Relaxed structures: Pnma Sr2Ge(001) on Pnma NaMgF3(010)

2 cells of Sr2Ge(001) on 3 of NaMgF3(010), with [010] along [001]; the film is strained by +2.5% and +0.7% in the plane and −1.0% along its normal. The learned potential PET-MAD placed the film on the substrate, for up to three pairs of terminations. DFT then relaxed up to 6 Å on each side of the interface, with the rest of the substrate held and the rest of the film rigid, and the same atoms of each slab alone.

The interface (90 F, 20 Ge, 30 Mg, 30 Na and 40 Sr atoms), relaxed in r2SCAN+rVV10:
210
Lattice="5.2688 0 0 0 16.3263 0 0 0 56" pbc="T T F"
F 3.044 2.548 7.461
F 4.857 5.267 7.462
F 3.044 7.99 7.461
F 4.857 10.709 7.462
F 3.044 13.432 7.461
F 4.857 16.151 7.462
Na 2.703 0.33 7.637
Na 5.2 3.05 7.633
Na 2.703 5.772 7.637
Na 5.2 8.492 7.633
Na 2.703 11.214 7.637
Na 5.2 13.934 7.633
F 1.023 1.641 9.005
F 1.608 4.364 9.007
F 1.023 7.083 9.005
F 1.608 9.806 9.007
F 1.023 12.525 9.005
F 1.608 15.248 9.007
Mg 0.01 0.006 9.361
Mg 2.622 2.728 9.36
Mg 0.01 5.449 9.361
Mg 2.622 8.17 9.36
Mg 0.01 10.891 9.361
Mg 2.622 13.612 9.36
F 3.666 1.087 9.739
F 4.236 3.808 9.741
F 3.666 6.529 9.739
F 4.236 9.25 9.741
F 3.666 11.971 9.739
F 4.236 14.692 9.741
F 0.498 0.169 11.271
Na 5.188 2.422 11.289
F 2.134 2.887 11.271
Na 2.712 5.144 11.287
F 0.498 5.611 11.271
Na 5.188 7.864 11.289
F 2.134 8.329 11.271
Na 2.712 10.586 11.287
F 0.498 11.053 11.271
Na 5.188 13.307 11.289
F 2.134 13.772 11.271
Na 2.712 16.028 11.287
F 3.683 1.101 12.794
F 4.22 3.822 12.794
F 3.683 6.543 12.794
F 4.22 9.264 12.794
F 3.683 11.985 12.794
F 4.22 14.706 12.794
Mg 0 0 13.174
Mg 2.634 2.721 13.174
Mg 0 5.442 13.174
Mg 2.634 8.163 13.174
Mg 0 10.884 13.174
Mg 2.634 13.605 13.174
F 1.048 1.62 13.555
F 1.586 4.341 13.555
F 1.048 7.062 13.555
F 1.586 9.783 13.555
F 1.048 12.504 13.555
F 1.586 15.225 13.555
Na 2.56 0.296 15.063
F 3.143 2.548 15.063
Na 0.074 3.017 15.063
F 4.76 5.269 15.063
Na 2.56 5.738 15.063
F 3.143 7.99 15.063
Na 0.074 8.459 15.063
F 4.76 10.711 15.063
Na 2.56 11.18 15.063
F 3.143 13.432 15.063
Na 0.074 13.901 15.063
F 4.76 16.153 15.063
F 1.048 1.62 16.57
F 1.586 4.341 16.57
F 1.048 7.062 16.57
F 1.586 9.783 16.57
F 1.048 12.504 16.57
F 1.586 15.225 16.57
Mg 0 0 16.951
Mg 2.634 2.721 16.951
Mg 0 5.442 16.951
Mg 2.634 8.163 16.951
Mg 0 10.884 16.951
Mg 2.634 13.605 16.951
F 3.683 1.101 17.331
F 4.22 3.822 17.331
F 3.683 6.543 17.331
F 4.22 9.264 17.331
F 3.683 11.985 17.331
F 4.22 14.706 17.331
F 0.509 0.173 18.839
Na 5.195 2.425 18.839
F 2.125 2.894 18.839
Na 2.708 5.146 18.839
F 0.509 5.615 18.839
Na 5.195 7.867 18.839
F 2.125 8.336 18.839
Na 2.708 10.588 18.839
F 0.509 11.057 18.839
Na 5.195 13.309 18.839
F 2.125 13.778 18.839
Na 2.708 16.031 18.839
F 4.248 3.84 20.3
F 3.656 12.002 20.3
F 3.753 1.093 20.358
F 4.152 9.256 20.358
F 3.628 6.538 20.601
F 4.275 14.702 20.6
Mg 2.715 2.724 20.713
Mg 5.189 10.887 20.713
Mg 0.105 0.036 20.762
Mg 0.025 5.411 20.789
Mg 2.53 8.199 20.761
Mg 2.61 13.573 20.79
F 1.143 1.675 21.025
F 0.939 7.114 21.008
F 1.493 9.839 21.022
F 1.695 15.276 21.008
F 1.653 4.342 21.14
F 0.982 12.506 21.139
Na 2.845 0.109 22.596
F 3.257 2.527 22.639
Na 5.058 8.273 22.596
F 4.649 10.688 22.638
F 5.082 0.29 22.698
Na 0.279 2.864 22.675
F 4.824 5.035 22.705
Na 2.706 5.583 22.671
F 2.821 8.456 22.697
Na 2.359 11.026 22.672
F 3.082 13.197 22.704
Na 5.198 13.75 22.67
F 1.163 6.778 23.634
F 1.474 14.94 23.637
F 1.548 3.877 24.373
F 1.091 12.041 24.366
Mg 3.118 2.736 24.533
F 3.924 6.968 24.533
Mg 4.79 10.903 24.531
F 3.982 15.129 24.537
Mg 2.22 8.024 24.581
Mg 0.416 16.186 24.581
Mg 0.122 5.554 24.679
Mg 2.513 13.713 24.681
F 1.984 1.168 24.782
F 0.656 9.338 24.787
F 4.639 1.51 25.059
F 3.269 9.675 25.058
F 4.294 4.056 25.195
F 3.613 12.218 25.196
Sr 3.529 0.032 26.737
Sr 4.372 8.197 26.737
Sr 0.768 3.065 26.876
Sr 1.871 11.208 26.874
Ge 1.457 6.341 27.115
Ge 1.184 14.489 27.119
Sr 3.932 5.349 28.747
Sr 3.973 13.505 28.743
Ge 3.608 2.257 28.91
Ge 4.293 10.414 28.914
Sr 1.197 0.042 29.69
Sr 1.436 8.207 29.694
Sr 1.361 4.059 31.028
Sr 1.275 12.224 31.025
Ge 3.952 6.276 31.779
Ge 3.952 14.439 31.779
Sr 3.952 1.359 31.937
Sr 3.952 9.523 31.937
Sr 1.319 7.043 33.459
Sr 1.319 15.206 33.459
Ge 1.318 2.132 33.617
Ge 1.318 10.295 33.617
Sr 3.953 4.32 34.352
Sr 3.953 12.483 34.352
Sr 3.959 0.236 35.777
Sr 3.959 8.4 35.777
Ge 1.323 6.213 36.514
Ge 1.323 14.377 36.514
Sr 1.323 2.966 36.667
Sr 1.323 11.13 36.667
Sr 3.956 5.445 38.2
Sr 3.956 13.608 38.2
Ge 3.957 2.193 38.354
Ge 3.957 10.357 38.354
Sr 1.321 0.007 39.093
Sr 1.321 8.171 39.093
Sr 1.315 4.087 40.511
Sr 1.315 12.25 40.511
Ge 3.952 6.276 41.253
Ge 3.952 14.439 41.253
Sr 3.952 1.359 41.41
Sr 3.952 9.523 41.41
Sr 1.319 7.043 42.933
Sr 1.319 15.206 42.933
Ge 1.318 2.132 43.091
Ge 1.318 10.295 43.091
Sr 3.953 4.32 43.826
Sr 3.953 12.483 43.826
Sr 3.957 0.188 45.263
Sr 3.957 8.351 45.263
Sr 1.32 3.086 46.087
Ge 1.317 6.293 46.107
Sr 1.32 11.249 46.087
Ge 1.317 14.457 46.107
Ge 3.952 2.158 47.655
Ge 3.952 10.321 47.655
Sr 3.952 5.266 47.852
Sr 3.952 13.43 47.852
Sr 1.319 0.497 48.446
Sr 1.319 8.66 48.446

The strained slab of Pnma Sr2Ge(001) alone (20 Ge and 40 Sr atoms), relaxed in r2SCAN+rVV10:
60
Lattice="5.2688 0 0 0 16.3263 0 0 0 35.84" pbc="T T F"
Sr 3.955 7.816 6.913
Sr 3.955 15.981 6.915
Sr 1.32 3.038 7.527
Sr 1.32 11.202 7.524
Ge 1.321 6.173 7.712
Ge 1.321 14.338 7.712
Ge 3.955 2.011 9.243
Ge 3.954 10.174 9.241
Sr 3.956 5.226 9.268
Sr 3.956 13.388 9.267
Sr 1.321 8.137 10.091
Sr 1.32 16.298 10.093
Sr 1.323 4.011 11.54
Sr 1.324 12.174 11.541
Ge 3.957 6.163 12.268
Ge 3.957 14.326 12.268
Sr 3.957 1.246 12.426
Sr 3.957 9.409 12.426
Sr 1.324 6.93 13.948
Sr 1.324 15.093 13.948
Ge 1.324 2.019 14.106
Ge 1.324 10.182 14.106
Sr 3.959 4.207 14.841
Sr 3.959 12.37 14.841
Sr 3.965 0.123 16.266
Sr 3.965 8.287 16.266
Ge 1.328 6.1 17.002
Ge 1.328 14.264 17.002
Sr 1.328 2.853 17.156
Sr 1.328 11.016 17.156
Sr 3.961 5.332 18.689
Sr 3.961 13.495 18.689
Ge 3.962 2.08 18.843
Ge 3.962 10.243 18.843
Sr 1.326 8.058 19.582
Sr 1.326 16.221 19.582
Sr 1.32 3.973 21
Sr 1.32 12.137 21
Ge 3.957 6.163 21.741
Ge 3.957 14.326 21.741
Sr 3.957 1.246 21.899
Sr 3.957 9.409 21.899
Sr 1.324 6.93 23.422
Sr 1.324 15.093 23.422
Ge 1.324 2.019 23.58
Ge 1.324 10.182 23.58
Sr 3.959 4.207 24.315
Sr 3.959 12.37 24.315
Sr 3.962 0.075 25.752
Sr 3.962 8.238 25.752
Sr 1.325 2.973 26.576
Ge 1.322 6.18 26.596
Sr 1.325 11.136 26.576
Ge 1.322 14.344 26.596
Ge 3.957 2.045 28.144
Ge 3.957 10.208 28.144
Sr 3.958 5.153 28.341
Sr 3.958 13.317 28.341
Sr 1.325 0.383 28.935
Sr 1.325 8.547 28.935

The interface (90 F, 20 Ge, 30 Mg, 30 Na and 40 Sr atoms), relaxed in r2SCAN+rVV10:
210
Lattice="5.2688 0 0 0 16.3263 0 0 0 56" pbc="T T F"
F 3.749 1.197 7.239
F 4.151 3.922 7.228
F 3.749 6.639 7.239
F 4.151 9.364 7.228
F 3.749 12.081 7.239
F 4.151 14.806 7.228
Mg 5.191 0.027 7.696
Mg 2.713 2.751 7.696
Mg 5.191 5.469 7.696
Mg 2.713 8.193 7.696
Mg 5.191 10.911 7.696
Mg 2.713 13.635 7.696
F 1.153 1.542 7.929
F 1.48 4.262 7.927
F 1.153 6.985 7.929
F 1.48 9.704 7.927
F 1.153 12.427 7.929
F 1.48 15.146 7.927
Na 2.526 0.273 9.489
Na 0.113 2.989 9.489
Na 2.526 5.715 9.489
Na 0.113 8.431 9.489
Na 2.526 11.158 9.489
Na 0.113 13.873 9.489
F 3.151 2.574 9.573
F 4.751 5.287 9.572
F 3.151 8.016 9.573
F 4.751 10.729 9.572
F 3.151 13.458 9.573
F 4.751 16.172 9.572
F 1.056 1.612 11.054
F 1.578 4.332 11.053
F 1.056 7.054 11.054
F 1.578 9.774 11.053
F 1.056 12.496 11.054
F 1.578 15.217 11.053
Mg 2.636 2.719 11.468
Mg 5.268 5.439 11.468
Mg 2.636 8.161 11.468
Mg 5.268 10.881 11.468
Mg 2.636 13.603 11.468
Mg 5.268 16.323 11.468
F 3.689 1.108 11.854
F 4.214 3.83 11.86
F 3.689 6.55 11.854
F 4.214 9.273 11.86
F 3.689 11.992 11.854
F 4.214 14.715 11.86
F 0.509 0.173 13.364
Na 5.195 2.425 13.364
F 2.125 2.894 13.364
Na 2.708 5.146 13.364
F 0.509 5.615 13.364
Na 5.195 7.867 13.364
F 2.125 8.336 13.364
Na 2.708 10.588 13.364
F 0.509 11.057 13.364
Na 5.195 13.309 13.364
F 2.125 13.778 13.364
Na 2.708 16.031 13.364
F 3.683 1.101 14.871
F 4.22 3.822 14.871
F 3.683 6.543 14.871
F 4.22 9.264 14.871
F 3.683 11.985 14.871
F 4.22 14.706 14.871
Mg 0 0 15.252
Mg 2.634 2.721 15.252
Mg 0 5.442 15.252
Mg 2.634 8.163 15.252
Mg 0 10.884 15.252
Mg 2.634 13.605 15.252
F 1.048 1.62 15.632
F 1.586 4.341 15.632
F 1.048 7.062 15.632
F 1.586 9.783 15.632
F 1.048 12.504 15.632
F 1.586 15.225 15.632
Na 2.56 0.296 17.14
F 3.143 2.548 17.14
Na 0.074 3.017 17.14
F 4.76 5.269 17.14
Na 2.56 5.738 17.14
F 3.143 7.99 17.14
Na 0.074 8.459 17.14
F 4.76 10.711 17.14
Na 2.56 11.18 17.14
F 3.143 13.432 17.14
Na 0.074 13.901 17.14
F 4.76 16.153 17.14
F 1.048 1.62 18.647
F 1.586 4.341 18.647
F 1.048 7.062 18.647
F 1.586 9.783 18.647
F 1.048 12.504 18.647
F 1.586 15.225 18.647
Mg 0 0 19.028
Mg 2.634 2.721 19.028
Mg 0 5.442 19.028
Mg 2.634 8.163 19.028
Mg 0 10.884 19.028
Mg 2.634 13.605 19.028
F 3.683 1.101 19.409
F 4.22 3.822 19.409
F 3.683 6.543 19.409
F 4.22 9.264 19.409
F 3.683 11.985 19.409
F 4.22 14.706 19.409
F 2.087 2.831 20.916
Na 2.651 5.112 20.86
F 0.471 5.624 20.921
Na 5.236 7.893 20.928
F 0.545 10.993 20.917
Na 5.251 13.274 20.862
F 2.163 13.787 20.92
Na 2.667 16.054 20.928
F 0.448 0.195 20.959
Na 5.122 2.429 20.964
F 2.186 8.359 20.959
Na 2.779 10.593 20.964
F 3.626 6.483 22.323
F 4.273 14.646 22.323
F 4.091 3.799 22.502
F 3.806 11.959 22.502
F 3.566 1.115 22.568
F 4.337 9.277 22.57
Mg 5.179 5.459 22.828
Mg 2.722 13.619 22.828
Mg 2.462 2.717 22.85
Mg 2.732 8.123 22.872
Mg 0.169 10.882 22.852
Mg 5.169 16.283 22.872
F 1.446 4.336 23.04
F 1.18 12.505 23.036
F 1.055 7.06 23.227
F 1.578 15.223 23.227
F 0.881 1.609 23.256
F 1.751 9.774 23.258
Na 2.481 5.653 24.382
Na 0.157 13.818 24.391
Na 4.889 2.883 24.647
F 3.457 7.696 24.642
F 4.441 15.857 24.64
F 4.705 5.173 24.743
Na 3.011 11.039 24.663
F 3.193 13.334 24.744
Na 2.351 0.468 24.783
Na 0.28 8.634 24.785
F 2.666 2.824 24.851
F 5.235 10.993 24.851
Sr 4.127 6.46 26.818
Sr 3.765 14.62 26.816
Sr 1.676 3.156 27.39
Sr 0.95 11.342 27.4
Ge 1.279 0.022 27.56
Ge 1.341 8.202 27.565
Sr 4 0.94 29.142
Sr 3.89 9.112 29.138
Ge 4.15 4.126 29.155
Ge 3.739 12.295 29.161
Sr 1.363 6.224 29.969
Sr 1.257 14.386 29.976
Sr 1.304 2.184 31.401
Sr 1.316 10.345 31.401
Ge 3.943 0.001 32.13
Ge 3.943 8.165 32.13
Sr 3.943 4.918 32.288
Sr 3.943 13.081 32.288
Sr 1.31 7.397 33.811
Sr 1.31 15.56 33.811
Ge 1.31 4.146 33.969
Ge 1.31 12.309 33.969
Sr 3.945 1.957 34.704
Sr 3.945 10.12 34.704
Sr 3.951 6.041 36.128
Sr 3.951 14.204 36.128
Ge 1.314 0.064 36.865
Ge 1.314 8.227 36.865
Sr 1.314 3.311 37.018
Sr 1.314 11.474 37.018
Sr 3.947 0.832 38.552
Sr 3.947 8.995 38.552
Ge 3.948 4.084 38.706
Ge 3.948 12.247 38.706
Sr 1.312 6.27 39.445
Sr 1.312 14.433 39.445
Sr 1.306 2.191 40.863
Sr 1.306 10.354 40.863
Ge 3.943 0.001 41.604
Ge 3.943 8.165 41.604
Sr 3.943 4.918 41.762
Sr 3.943 13.081 41.762
Sr 1.31 7.397 43.285
Sr 1.31 15.56 43.285
Ge 1.31 4.146 43.443
Ge 1.31 12.309 43.443
Sr 3.945 1.957 44.178
Sr 3.945 10.12 44.178
Sr 3.948 6.089 45.615
Sr 3.948 14.252 45.615
Sr 1.311 3.191 46.438
Sr 1.311 11.354 46.438
Ge 1.308 8.147 46.459
Ge 1.308 16.31 46.459
Ge 3.943 4.119 48.007
Ge 3.943 12.282 48.007
Sr 3.944 1.011 48.203
Sr 3.944 9.174 48.203
Sr 1.311 5.781 48.797
Sr 1.311 13.944 48.797
